Relaxed structures from a DFT study of the coincidence interface of Si-terminated NiSi2(111) with N-terminated TiN(111)

They can include metastable forms and reference structures, such as a clean host or a free molecule. Learned potentials proposed many of the starting structures, and made any amorphous part.

A slab (N48Ni20Si40Ti36), relaxed in r2SCAN with the first 24 atoms held:
144
Lattice="9.52 3.2978 0 -7.616 6.5957 0 0 0 29.242" pbc="T T F"
Ti 3.173 1.099 22.02
Ti 0.317 1.649 22.02
Ti -2.539 2.199 22.02
Ti 7.933 2.748 22.02
Ti 5.077 3.298 22.02
Ti 2.221 3.847 22.02
Ti -0.635 4.397 22.02
Ti -3.491 4.947 22.02
Ti -6.347 5.496 22.02
Ti 4.125 6.046 22.02
Ti 1.269 6.596 22.02
Ti -1.587 7.145 22.02
N 0 0 23.242
N 4.76 1.649 23.242
N 1.904 2.199 23.242
N -0.952 2.748 23.242
N -3.808 3.298 23.242
N 6.664 3.847 23.242
N 3.808 4.397 23.242
N 0.952 4.947 23.242
N -1.904 5.496 23.242
N -4.76 6.046 23.242
N 2.856 7.145 23.242
N 0 7.695 23.242
Si 1.165 1.043 6.881
Si -4.542 4.328 6.901
Si -0.732 4.342 6.908
Si 6.896 4.345 6.87
Si 3.063 4.361 6.89
Si -2.627 7.625 6.856
Si 1.182 7.624 6.915
Ni 4.977 3.242 7.5
Ni -4.539 6.538 7.534
Ni -2.628 3.237 7.596
Ni 1.164 3.247 7.586
Ni 8.787 3.231 7.571
Ni -0.731 6.526 7.591
Ni 3.074 6.538 7.643
Si 3.078 2.139 8.246
Si -0.728 2.126 8.297
Si -2.65 5.443 8.296
Si 1.171 5.436 8.336
Si 4.987 5.427 8.279
Si -0.747 8.735 8.253
Si 3.087 8.749 8.318
Si 4.98 3.251 9.803
Si 1.168 3.242 9.884
Si 8.804 3.217 9.875
Si -2.631 3.255 9.895
Si -4.551 6.543 9.854
Si -0.722 6.532 9.893
Si 3.093 6.57 9.955
Ni -0.716 2.121 10.634
Ni 3.088 2.172 10.565
Ni 5.015 5.422 10.603
Ni -2.65 5.461 10.637
Ni -0.769 8.727 10.575
Ni 1.174 5.444 10.71
Ni 3.104 8.774 10.659
Si -0.752 4.315 11.419
Si 3.114 4.343 11.43
Si 6.922 4.304 11.44
Si -2.697 7.649 11.418
Si -4.545 4.314 11.548
Si 1.176 7.699 11.452
Si 1.196 1.048 11.559
Si 2.939 2.147 12.917
Si 5.064 5.281 12.9
Si -0.91 8.679 12.873
Si -0.643 1.932 13.006
Si -2.638 5.349 12.972
Si 1.091 5.485 13.064
Ni -0.742 4.126 13.635
Ni 6.886 4.155 13.702
Ni 3.113 4.366 13.689
Ni -2.844 7.6 13.683
Ni 0.955 7.713 13.665
Ni -4.254 3.982 13.829
Si 2.103 9.692 14.026
Si -4.894 6.226 14.107
Si 3.034 6.864 14.132
Si -0.937 6.504 14.527
Si 1.242 3.508 14.666
Si 5.037 3.284 14.796
N 4.78 1.746 15.667
N 6.548 3.826 15.672
N 3.85 4.297 15.675
N -0.011 7.561 15.69
N 1.808 2.277 15.81
N 9.515 3.299 15.753
N -3.847 3.364 15.773
N -1.787 5.588 15.8
N -4.761 6.138 15.831
N 2.867 7.084 15.836
N -0.933 2.796 15.877
N 0.979 4.813 15.895
Ti -2.235 3.887 16.713
Ti 8.169 4.438 16.739
Ti 1.55 8.217 16.845
Ti 1.545 0.61 16.899
Ti -5.053 4.428 16.858
Ti 5.38 5.029 16.897
Ti 2.568 5.433 16.913
Ti -3.14 6.664 16.879
Ti -1.232 8.757 16.942
Ti 3.448 2.72 16.971
Ti -0.231 5.979 17.033
Ti 0.564 3.264 17.111
N -2.546 2.211 18.132
N 7.94 2.752 18.128
N -3.479 4.974 18.141
N 3.163 8.794 18.145
N 0.276 1.612 18.201
N 5.082 3.308 18.161
N 2.228 3.842 18.239
N -0.668 4.398 18.24
N 4.136 6.057 18.169
N 1.305 6.586 18.186
N -1.577 7.152 18.182
N -4.452 7.691 18.174
Ti 4.759 1.653 19.412
Ti -0.973 2.742 19.438
Ti -3.806 3.309 19.399
Ti 9.491 3.287 19.395
Ti 6.661 3.827 19.388
Ti 3.83 4.388 19.429
Ti -1.907 5.51 19.419
Ti -4.773 6.072 19.405
Ti 2.862 7.146 19.401
Ti 0.001 7.689 19.423
Ti 1.917 2.193 19.455
Ti 0.979 4.948 19.479
N 6.353 2.2 20.61
N 3.496 2.747 20.628
N 0.626 3.291 20.641
N -2.233 3.851 20.623
N -5.071 4.405 20.606
N 8.238 4.391 20.618
N 5.405 4.958 20.604
N 2.553 5.5 20.631
N -0.315 6.046 20.633
N -3.181 6.597 20.614
N -6.038 7.137 20.62
N 1.59 8.241 20.613

A slab (N48Ni21Si42Ti36), relaxed in r2SCAN with the first 24 atoms held:
147
Lattice="9.52 3.2978 0 -7.616 6.5957 0 0 0 29.242" pbc="T T F"
Ti 3.173 1.099 22.02
Ti 0.317 1.649 22.02
Ti -2.539 2.199 22.02
Ti 7.933 2.748 22.02
Ti 5.077 3.298 22.02
Ti 2.221 3.847 22.02
Ti -0.635 4.397 22.02
Ti -3.491 4.947 22.02
Ti -6.347 5.496 22.02
Ti 4.125 6.046 22.02
Ti 1.269 6.596 22.02
Ti -1.587 7.145 22.02
N 0 0 23.242
N 4.76 1.649 23.242
N 1.904 2.199 23.242
N -0.952 2.748 23.242
N -3.808 3.298 23.242
N 6.664 3.847 23.242
N 3.808 4.397 23.242
N 0.952 4.947 23.242
N -1.904 5.496 23.242
N -4.76 6.046 23.242
N 2.856 7.145 23.242
N 0 7.695 23.242
Si 1.399 1.216 6.623
Si -4.296 4.516 6.634
Si 3.291 4.517 6.594
Si 7.126 4.527 6.605
Si -2.392 7.802 6.592
Si 1.405 7.81 6.645
Si -0.503 4.51 6.657
Ni 5.204 3.416 7.225
Ni 1.393 3.4 7.338
Ni 9.014 3.409 7.333
Ni -4.299 6.726 7.297
Ni 3.318 6.718 7.327
Ni -2.402 3.421 7.362
Ni -0.492 6.707 7.35
Si 3.321 2.327 8.01
Si -6.197 5.628 8.015
Si -2.413 5.63 8.038
Si 1.424 5.6 8.02
Si 5.214 5.59 8.007
Si -0.531 8.924 8.003
Si -0.508 2.3 8.055
Si 5.202 3.424 9.543
Si -2.398 3.423 9.65
Si 1.393 3.4 9.631
Si 9.005 3.42 9.622
Si -0.494 6.702 9.63
Si 3.343 6.716 9.614
Si -4.291 6.751 9.601
Ni -0.523 2.287 10.425
Ni 3.325 2.353 10.369
Ni 1.455 5.587 10.369
Ni 5.231 5.58 10.35
Ni -6.167 5.653 10.38
Ni -2.411 5.656 10.397
Ni -0.562 8.926 10.356
Si 1.391 7.824 10.967
Si -4.27 4.47 11.134
Si -0.495 4.514 11.123
Si 1.417 1.278 11.19
Si 3.354 4.525 11.265
Si 7.103 4.505 11.289
Si -2.442 7.832 11.26
Si 3.308 2.384 12.726
Si 5.26 5.538 12.731
Si -6.185 5.629 12.717
Si 1.426 5.621 12.746
Si -0.573 8.873 12.713
Si -2.419 5.605 12.784
Si -0.526 2.321 12.852
Ni 1.395 7.857 13.133
Ni -0.488 4.544 13.33
Ni 1.468 1.263 13.434
Ni -4.313 4.4 13.351
Ni 7.076 4.356 13.587
Ni 3.332 4.535 13.598
Ni -2.494 7.815 13.591
Si 9.111 3.358 14.088
Si -4.387 6.541 14.131
Si 3.179 6.83 14.106
Si -0.402 6.849 14.202
Si 1.367 3.677 14.523
Si 5.126 3.327 14.755
Si -2.137 3.887 14.819
N 4.82 1.766 15.631
N 1.785 2.304 15.629
N 6.575 3.862 15.639
N 3.904 4.333 15.625
N 9.437 3.289 15.778
N -3.66 3.415 15.754
N 0.979 4.841 15.834
N -4.705 6.145 15.777
N 2.917 7.104 15.788
N -0.028 7.569 15.773
N -1.079 2.837 15.883
N -1.906 5.392 15.869
Ti 1.556 0.601 16.827
Ti 8.16 4.432 16.83
Ti 3.456 2.736 16.896
Ti -5.01 4.431 16.851
Ti 5.4 5.051 16.89
Ti 2.563 5.444 16.89
Ti -0.293 5.964 16.935
Ti -3.094 6.634 16.867
Ti 1.588 8.204 16.867
Ti -1.231 8.767 16.927
Ti 0.548 3.256 17.007
Ti -2.226 3.872 17.215
N 3.163 1.109 18.133
N 5.076 3.3 18.141
N -6.35 5.513 18.108
N 0.323 9.333 18.141
N 0.286 1.622 18.167
N 2.234 3.837 18.181
N -3.519 5.001 18.224
N 6.962 5.466 18.232
N 4.137 6.065 18.152
N 1.295 6.576 18.156
N -1.577 7.143 18.176
N -0.615 4.402 18.281
Ti 4.744 1.654 19.4
Ti 1.905 2.205 19.416
Ti 9.503 3.292 19.379
Ti 6.657 3.83 19.398
Ti 3.825 4.394 19.396
Ti 0.974 4.942 19.434
Ti -4.778 6.075 19.386
Ti 2.876 7.143 19.385
Ti 0.001 7.684 19.412
Ti -0.954 2.73 19.472
Ti -1.907 5.518 19.471
Ti 5.696 6.591 19.464
N 1.576 0.552 20.605
N 3.488 2.747 20.603
N 0.639 3.288 20.64
N -5.084 4.41 20.616
N 8.245 4.378 20.628
N 5.39 4.945 20.619
N 2.553 5.502 20.613
N -0.305 6.051 20.639
N -3.181 6.613 20.625
N 1.592 8.239 20.6
N -1.268 8.784 20.604
N -2.228 3.851 20.654

A slab (N48Ni22Si44Ti36), relaxed in r2SCAN with the first 24 atoms held:
150
Lattice="9.52 3.2978 0 -7.616 6.5957 0 0 0 29.242" pbc="T T F"
Ti 3.173 1.099 22.02
Ti 0.317 1.649 22.02
Ti -2.539 2.199 22.02
Ti 7.933 2.748 22.02
Ti 5.077 3.298 22.02
Ti 2.221 3.847 22.02
Ti -0.635 4.397 22.02
Ti -3.491 4.947 22.02
Ti -6.347 5.496 22.02
Ti 4.125 6.046 22.02
Ti 1.269 6.596 22.02
Ti -1.587 7.145 22.02
N 0 0 23.242
N 4.76 1.649 23.242
N 1.904 2.199 23.242
N -0.952 2.748 23.242
N -3.808 3.298 23.242
N 6.664 3.847 23.242
N 3.808 4.397 23.242
N 0.952 4.947 23.242
N -1.904 5.496 23.242
N -4.76 6.046 23.242
N 2.856 7.145 23.242
N 0 7.695 23.242
Si -1.126 2.348 5.911
Si 2.699 2.346 5.915
Si 6.513 2.345 5.932
Si 0.795 5.648 5.928
Si 2.702 8.935 5.945
Si -3.019 5.636 5.953
Si 4.599 5.644 5.951
Ni 0.781 1.254 6.584
Ni -1.111 4.544 6.608
Ni 2.691 4.536 6.619
Ni 6.498 4.538 6.62
Ni -3.006 7.84 6.615
Ni 0.805 7.849 6.629
Ni -4.915 4.535 6.674
Si 0.784 3.442 7.345
Si 4.596 3.441 7.346
Si -1.097 6.742 7.338
Si -4.931 6.76 7.303
Si -2.997 3.43 7.359
Si 8.407 3.456 7.352
Si 2.69 6.727 7.365
Si 0.757 1.269 8.899
Si -1.103 4.549 8.921
Si 2.682 4.534 8.928
Si 6.494 4.54 8.935
Si -3.004 7.853 8.919
Si 0.798 7.852 8.94
Si -4.921 4.524 8.969
Ni -4.954 6.776 9.607
Ni -2.977 3.431 9.705
Ni 4.584 3.438 9.686
Ni 0.771 3.45 9.691
Ni 8.391 3.469 9.702
Ni -1.081 6.748 9.673
Ni 2.684 6.708 9.708
Si -3.021 5.669 10.396
Si 6.496 2.36 10.539
Si 4.622 5.619 10.515
Si 2.661 8.926 10.474
Si -1.072 2.325 10.641
Si 2.671 2.424 10.568
Si 0.773 5.611 10.607
Si -5.036 6.884 11.848
Si -2.842 3.446 12.114
Si 0.751 3.45 12.128
Si 4.607 3.457 12.142
Si 2.668 6.579 12.099
Si -1.117 6.761 12.07
Si 8.394 3.405 12.167
Ni -3.015 5.697 12.588
Ni 2.653 8.81 12.721
Ni 6.47 2.301 12.778
Ni 4.763 5.627 12.781
Ni 2.69 2.473 12.856
Ni 0.689 5.636 12.898
Ni -1.073 2.276 12.97
Si -4.843 4.535 13.056
Si 6.599 4.303 13.913
Si -1.349 4.902 13.92
Ni -4.761 6.634 13.948
Si 0.504 7.744 13.894
Si -3.003 8.094 13.917
Si 0.157 1.707 14.808
Si 2.21 3.83 14.754
Si 4.236 6.045 14.873
Si 3.081 8.811 14.899
N 3.677 4.496 15.636
N -1.809 5.36 15.599
N 0.132 7.707 15.645
N 0.097 0.094 15.701
N 4.748 1.66 15.678
N 1.752 2.286 15.65
N 6.649 3.916 15.676
N 1.077 4.853 15.748
N 3 7.188 15.662
N -4.903 6.046 15.821
N 5.599 6.541 15.843
N -0.885 2.651 15.88
Ti -2.243 3.776 16.793
Ti -0.267 6.013 16.754
Ti -3.164 6.551 16.758
Ti -1.255 8.755 16.77
Ti 3.523 2.724 16.94
Ti 0.605 3.337 17.032
Ti 8.183 4.353 16.969
Ti 5.41 4.872 16.973
Ti 2.503 5.539 17.023
Ti 1.549 8.241 17.004
Ti 1.625 0.626 17.052
Ti -5.036 4.425 17.06
N -1.581 7.12 18.048
N 5.083 3.26 18.148
N -0.657 4.404 18.148
N -3.452 4.944 18.142
N 0.309 1.65 18.236
N 2.238 3.854 18.202
N -6.35 5.519 18.218
N 6.97 5.48 18.176
N 4.122 6.041 18.222
N 1.245 6.601 18.177
N -4.398 7.693 18.164
N 0.302 9.322 18.168
Ti -0.957 2.734 19.438
Ti 6.655 3.804 19.403
Ti 3.81 4.401 19.44
Ti 0.952 4.972 19.424
Ti -1.901 5.493 19.36
Ti -4.742 6.065 19.422
Ti 5.718 6.585 19.428
Ti 2.855 7.157 19.448
Ti -0.005 7.682 19.373
Ti -2.848 8.238 19.363
Ti 1.915 2.216 19.455
Ti -7.611 6.591 19.45
N 1.591 0.555 20.631
N 3.501 2.741 20.617
N 0.63 3.303 20.626
N -2.22 3.854 20.614
N -5.067 4.402 20.627
N 8.24 4.395 20.626
N 5.4 4.939 20.624
N 2.541 5.496 20.63
N -0.325 6.043 20.608
N -3.159 6.592 20.603
N 1.579 8.242 20.626
N -1.271 8.778 20.613

A slab (N48Ni21Si42Ti36), relaxed in r2SCAN with the first 24 atoms held:
147
Lattice="9.52 3.2978 0 -7.616 6.5957 0 0 0 29.242" pbc="T T F"
Ti 3.169 1.104 22.02
Ti 0.313 1.654 22.02
Ti -2.543 2.204 22.02
Ti 7.929 2.753 22.02
Ti 5.073 3.303 22.02
Ti 2.217 3.853 22.02
Ti -0.639 4.402 22.02
Ti -3.495 4.952 22.02
Ti -6.351 5.501 22.02
Ti 4.121 6.051 22.02
Ti 1.265 6.601 22.02
Ti -1.591 7.15 22.02
N -0.005 0.005 23.242
N 4.755 1.654 23.242
N 1.899 2.204 23.242
N -0.957 2.753 23.242
N -3.813 3.303 23.242
N 6.659 3.853 23.242
N 3.803 4.402 23.242
N 0.947 4.952 23.242
N -1.909 5.501 23.242
N -4.765 6.051 23.242
N 2.851 7.15 23.242
N -0.005 7.7 23.242
Si 3.152 4.409 6.641
Si 6.992 4.414 6.641
Si -2.541 7.682 6.641
Si 1.259 1.105 6.681
Si -4.443 4.407 6.681
Si -0.639 4.402 6.7
Si 1.267 7.695 6.681
Ni 5.073 3.303 7.266
Ni -2.54 3.312 7.391
Ni 1.255 3.301 7.391
Ni 8.879 3.294 7.375
Ni -4.454 6.607 7.375
Ni -0.632 6.594 7.391
Ni 3.177 6.603 7.375
Si 3.187 2.219 8.044
Si 5.077 5.479 8.044
Si -0.661 8.807 8.044
Si -0.648 2.188 8.084
Si -6.351 5.501 8.09
Si -2.552 5.517 8.084
Si 1.282 5.502 8.084
Si 5.073 3.303 9.577
Si -2.537 3.31 9.676
Si 1.255 3.305 9.676
Si 8.863 3.288 9.667
Si -4.452 6.624 9.667
Si -0.636 6.591 9.676
Si 3.191 6.593 9.667
Ni -0.662 2.172 10.443
Ni 3.192 2.245 10.389
Ni -2.559 5.538 10.443
Ni 1.304 5.497 10.443
Ni 5.097 5.46 10.389
Ni -0.687 8.799 10.389
Ni -6.351 5.501 10.483
Si 1.295 1.158 11.175
Si -4.415 4.349 11.175
Si -0.639 4.402 11.164
Si 1.203 7.699 11.175
Si 3.204 4.417 11.289
Si 6.972 4.364 11.289
Si -2.574 7.723 11.289
Si 3.187 2.293 12.746
Si 5.141 5.441 12.746
Si -0.725 8.771 12.746
Si -0.597 2.209 12.817
Si -6.351 5.501 12.809
Si -2.56 5.462 12.817
Si 1.239 5.536 12.817
Ni 1.359 1.151 13.396
Ni -4.454 4.298 13.396
Ni -0.639 4.402 13.373
Ni 1.178 7.758 13.396
Ni 6.985 4.327 13.602
Ni 3.23 4.447 13.602
Ni -2.613 7.731 13.602
Si 9.016 3.331 14.124
Si -4.49 6.469 14.124
Si 3.076 6.704 14.124
Si -2.267 3.14 14.566
Si 1.268 3.624 14.566
Si -0.919 6.443 14.566
Si 5.073 3.303 14.768
N 4.797 1.756 15.636
N 6.55 3.837 15.636
N 3.872 4.315 15.636
N 1.759 2.289 15.676
N -3.669 3.382 15.676
N -0.008 7.536 15.676
N 9.416 3.295 15.793
N -4.722 6.141 15.793
N 2.908 7.068 15.793
N -1.073 2.795 15.865
N 0.97 4.83 15.865
N -1.814 5.582 15.865
Ti 1.527 0.603 16.829
Ti -5.013 4.425 16.829
Ti 1.567 8.178 16.829
Ti 3.436 2.725 16.917
Ti 8.155 4.41 16.902
Ti 5.391 5.009 16.917
Ti 2.573 5.419 16.902
Ti -3.125 6.675 16.902
Ti -1.225 8.77 16.917
Ti 0.535 3.266 17.04
Ti -2.21 3.953 17.04
Ti -0.242 5.987 17.04
N 5.073 3.303 18.147
N -6.351 5.501 18.098
N 3.148 1.111 18.15
N 0.278 1.617 18.18
N 2.222 3.834 18.202
N -3.509 5.001 18.18
N 6.959 5.507 18.202
N 4.137 6.066 18.15
N 1.314 6.589 18.18
N -1.578 7.164 18.202
N 0.318 9.328 18.15
N -0.639 4.402 18.267
Ti 4.748 1.668 19.406
Ti 1.898 2.199 19.427
Ti -3.816 3.306 19.427
Ti 6.651 3.839 19.406
Ti 3.82 4.402 19.406
Ti -4.77 6.073 19.381
Ti 2.873 7.144 19.381
Ti 0 7.702 19.427
Ti 1.883 9.883 19.381
Ti -0.969 2.742 19.453
Ti 0.963 4.947 19.453
Ti -1.912 5.518 19.453
N 1.571 0.55 20.607
N 6.345 2.201 20.61
N 3.483 2.752 20.61
N 0.629 3.292 20.642
N -2.234 3.859 20.642
N -5.081 4.414 20.607
N 8.238 4.386 20.622
N 5.391 4.956 20.61
N 2.552 5.503 20.622
N -0.312 6.055 20.642
N -3.188 6.616 20.622
N 1.592 8.243 20.607

A slab (N48Ni21Si42Ti36), relaxed in r2SCAN with the first 24 atoms held:
147
Lattice="9.52 3.2978 0 -7.616 6.5957 0 0 0 29.242" pbc="T T F"
Ti 3.173 1.099 22.02
Ti 0.317 1.649 22.02
Ti -2.539 2.199 22.02
Ti 7.933 2.748 22.02
Ti 5.077 3.298 22.02
Ti 2.221 3.847 22.02
Ti -0.635 4.397 22.02
Ti -3.491 4.947 22.02
Ti -6.347 5.496 22.02
Ti 4.125 6.046 22.02
Ti 1.269 6.596 22.02
Ti -1.587 7.145 22.02
N 0 0 23.242
N 4.76 1.649 23.242
N 1.904 2.199 23.242
N -0.952 2.748 23.242
N -3.808 3.298 23.242
N 6.664 3.847 23.242
N 3.808 4.397 23.242
N 0.952 4.947 23.242
N -1.904 5.496 23.242
N -4.76 6.046 23.242
N 2.856 7.145 23.242
N 0 7.695 23.242
Si 1.917 1.528 6.582
Si -3.794 4.849 6.62
Si -0.002 4.831 6.574
Si 7.627 4.845 6.603
Si 3.813 4.857 6.551
Si -1.9 8.123 6.579
Si 1.909 8.144 6.61
Ni 1.919 3.734 7.215
Ni 5.704 3.737 7.242
Ni 0.003 0.448 7.317
Ni -1.9 3.735 7.307
Ni -3.789 7.041 7.31
Ni 0.016 7.019 7.271
Ni 3.809 7.063 7.3
Si 3.806 2.648 7.994
Si 0.029 2.662 7.99
Si -1.885 5.938 8.018
Si 1.92 5.912 7.974
Si 5.701 5.929 7.967
Si -5.694 5.963 8.021
Si -0.018 9.223 7.952
Si 1.915 3.742 9.54
Si 0.003 0.472 9.596
Si 5.682 3.725 9.55
Si -1.897 3.76 9.611
Si -3.77 7.043 9.625
Si 0.002 6.991 9.585
Si 3.834 7.084 9.591
Ni 7.56 2.62 10.283
Ni 0.046 2.69 10.326
Ni 1.952 5.896 10.318
Ni 5.674 5.929 10.291
Ni 3.795 2.65 10.355
Ni -1.873 5.929 10.353
Ni -5.693 6.002 10.395
Si 1.895 8.126 10.924
Si 7.631 4.867 10.962
Si 3.831 4.811 11.211
Si -3.753 4.855 11.172
Si -1.944 8.072 11.236
Si 1.892 1.603 11.253
Si -0.005 4.867 11.307
Si 5.728 5.926 12.618
Si -0.05 9.198 12.62
Si 3.808 2.617 12.703
Si 0.027 2.73 12.734
Si 2.009 5.927 12.661
Si -5.678 6.007 12.784
Ni 7.676 4.824 13.139
Ni 1.892 8.157 13.096
Ni -3.86 4.773 13.404
Ni -1.976 8.139 13.55
Ni 1.915 1.626 13.587
Ni 3.93 4.778 13.571
Ni 0.272 4.889 13.613
Si -0.048 0.359 14.064
Si 5.988 3.768 14.141
Si -1.858 5.63 14.139
Si 3.637 7.087 14.146
Si 0.079 7.202 14.113
Si -3.932 7.04 14.494
Si -2.275 3.195 14.601
Si 2.135 3.828 14.774
N 1.893 2.286 15.637
N 3.665 4.362 15.625
N 0.981 4.846 15.668
N -2.924 8.114 15.658
N -0.03 0.058 15.771
N -1.07 2.798 15.848
N -3.67 3.294 15.78
N 6.547 3.811 15.78
N -4.683 6.121 15.822
N 2.966 7.146 15.76
N 0.057 7.616 15.794
N -1.882 5.512 15.904
Ti -1.3 8.732 16.846
Ti 1.593 0.594 16.868
Ti 3.52 2.719 16.9
Ti 0.543 3.258 16.925
Ti 8.187 4.398 16.907
Ti -5.006 4.453 16.883
Ti 5.328 4.968 16.875
Ti 2.553 5.522 16.926
Ti -0.259 5.987 16.922
Ti 1.625 8.252 16.869
Ti -3.129 6.59 17.039
Ti -2.23 3.877 17.093
N 5.073 3.283 18.144
N -6.331 5.517 18.133
N 0.305 9.325 18.124
N 3.162 1.12 18.187
N 0.292 1.639 18.158
N 2.217 3.842 18.156
N -0.614 4.395 18.229
N -3.501 4.957 18.242
N 6.949 5.472 18.202
N 4.131 6.056 18.16
N 1.291 6.605 18.161
N -1.553 7.143 18.198
Ti 0.001 0.008 19.391
Ti 4.75 1.654 19.431
Ti 1.898 2.207 19.4
Ti -0.947 2.744 19.449
Ti 6.645 3.828 19.396
Ti 3.806 4.385 19.403
Ti 0.971 4.951 19.419
Ti -4.769 6.055 19.425
Ti 5.696 6.586 19.442
Ti 2.868 7.145 19.398
Ti 0.016 7.694 19.4
Ti -1.893 5.502 19.466
N 1.574 0.555 20.614
N 3.491 2.75 20.61
N 0.633 3.295 20.622
N -2.225 3.842 20.643
N -5.082 4.405 20.629
N 8.243 4.385 20.612
N 5.388 4.938 20.618
N 2.549 5.501 20.61
N -0.302 6.047 20.633
N -3.171 6.604 20.638
N 1.593 8.25 20.605
N -1.266 8.789 20.611

A slab (N48Ni22Si44Ti36), relaxed in r2SCAN with the first 24 atoms held:
150
Lattice="9.52 3.2978 0 -7.616 6.5957 0 0 0 29.242" pbc="T T F"
Ti 3.167 1.104 22.02
Ti 0.311 1.654 22.02
Ti -2.545 2.203 22.02
Ti 7.927 2.753 22.02
Ti 5.071 3.302 22.02
Ti 2.215 3.852 22.02
Ti -0.641 4.402 22.02
Ti -3.497 4.951 22.02
Ti -6.353 5.501 22.02
Ti 4.119 6.051 22.02
Ti 1.263 6.6 22.02
Ti -1.593 7.15 22.02
N -0.006 0.005 23.242
N 4.754 1.654 23.242
N 1.898 2.203 23.242
N -0.958 2.753 23.242
N -3.814 3.302 23.242
N 6.658 3.852 23.242
N 3.802 4.402 23.242
N 0.946 4.951 23.242
N -1.91 5.501 23.242
N -4.766 6.051 23.242
N 2.85 7.15 23.242
N -0.006 7.7 23.242
Si -3.882 3.705 5.864
Si -0.072 3.707 5.883
Si 3.729 3.702 5.879
Si 7.549 3.691 5.875
Si -5.79 7.006 5.88
Si -1.975 7.008 5.884
Si 1.833 7.004 5.882
Ni -1.977 2.591 6.545
Ni 1.819 2.608 6.583
Ni 5.639 2.606 6.573
Ni -3.884 5.909 6.555
Ni -0.07 5.909 6.583
Ni 3.743 5.907 6.556
Ni 1.841 9.192 6.575
Si -1.984 4.793 7.245
Si -0.08 1.492 7.297
Si 3.73 1.511 7.29
Si 1.842 4.814 7.291
Si 5.638 4.803 7.294
Si -0.07 8.111 7.302
Si 3.746 8.1 7.306
Si -1.983 2.574 8.851
Si 1.817 2.604 8.884
Si 5.632 2.614 8.884
Si -3.887 5.918 8.865
Si -0.062 5.92 8.883
Si 3.743 5.914 8.867
Si 1.84 9.186 8.885
Ni -1.986 4.784 9.548
Ni -0.097 1.471 9.645
Ni 3.716 1.521 9.622
Ni 1.857 4.825 9.623
Ni 5.63 4.806 9.638
Ni -0.079 8.122 9.646
Ni 3.758 8.099 9.664
Si -0.06 3.692 10.379
Si -1.988 7.01 10.428
Si -3.86 3.69 10.516
Si 3.73 3.696 10.509
Si -5.784 7.023 10.494
Si 1.811 7.034 10.491
Si 7.527 3.686 10.558
Si -1.903 4.794 11.805
Si 5.663 4.747 11.983
Si 1.834 4.853 11.994
Si 3.784 8.143 12.045
Si -0.085 1.47 12.078
Si 3.743 1.508 12.051
Si -0.099 8.121 12.114
Ni 0.049 3.647 12.593
Ni -1.992 7.015 12.642
Ni -5.773 7.008 12.745
Ni -3.855 3.625 12.832
Ni 3.727 3.695 12.813
Ni 7.55 3.73 12.838
Ni 1.873 7.091 12.761
Si 3.733 5.919 13.317
Si 1.897 2.459 13.83
Si 1.868 9.481 13.842
Ni -2.086 4.963 13.94
Si -4.25 5.85 13.958
Si -2.739 2.583 14.677
Si 4.889 3.44 14.722
Si -0.194 4.002 14.65
Si 1.339 6.635 14.829
Si -1.592 7.178 14.795
N 6.502 4.143 15.208
N 4.955 1.805 15.576
N 1.882 2.258 15.632
N -1.082 2.826 15.645
N 0.875 5.025 15.627
N -0.027 7.559 15.617
N 1.851 9.819 15.609
N -4.697 6.016 15.67
N -1.894 5.649 15.793
N 2.725 7.053 15.824
N -3.768 3.308 15.903
N 3.874 4.325 15.871
Ti 1.542 0.549 16.734
Ti -1.268 1.101 16.837
Ti 4.388 7.675 16.798
Ti 3.439 2.693 16.93
Ti 2.6 5.395 16.944
Ti 1.571 8.29 16.949
Ti 6.383 2.222 17.023
Ti 0.669 3.266 16.998
Ti -2.237 3.968 17.014
Ti 5.397 4.976 16.997
Ti -3.235 6.605 16.978
Ti -0.327 6.044 17.071
N 0.303 1.632 18.109
N 3.164 8.797 18.106
N 3.134 1.093 18.151
N -2.52 2.219 18.174
N 7.944 2.777 18.168
N 5.088 3.287 18.198
N 2.221 3.817 18.191
N -0.633 4.395 18.216
N -3.534 4.976 18.179
N 4.119 6.045 18.173
N 1.278 6.585 18.202
N -1.594 7.183 18.2
Ti -0.012 0.016 19.361
Ti 4.77 1.657 19.429
Ti 1.902 2.177 19.396
Ti -0.96 2.757 19.41
Ti -3.821 3.31 19.429
Ti 6.689 3.853 19.428
Ti 3.81 4.369 19.418
Ti 0.94 4.937 19.444
Ti -1.902 5.524 19.446
Ti -4.787 6.061 19.389
Ti 2.836 7.135 19.419
Ti -0.001 7.716 19.43
N 1.573 0.546 20.613
N -1.272 1.107 20.616
N 6.341 2.21 20.626
N 3.477 2.739 20.628
N 0.631 3.293 20.622
N -2.229 3.856 20.623
N 5.392 4.956 20.617
N 2.544 5.501 20.623
N -0.315 6.053 20.634
N -3.192 6.599 20.619
N 4.432 7.699 20.612
N 1.593 8.252 20.612
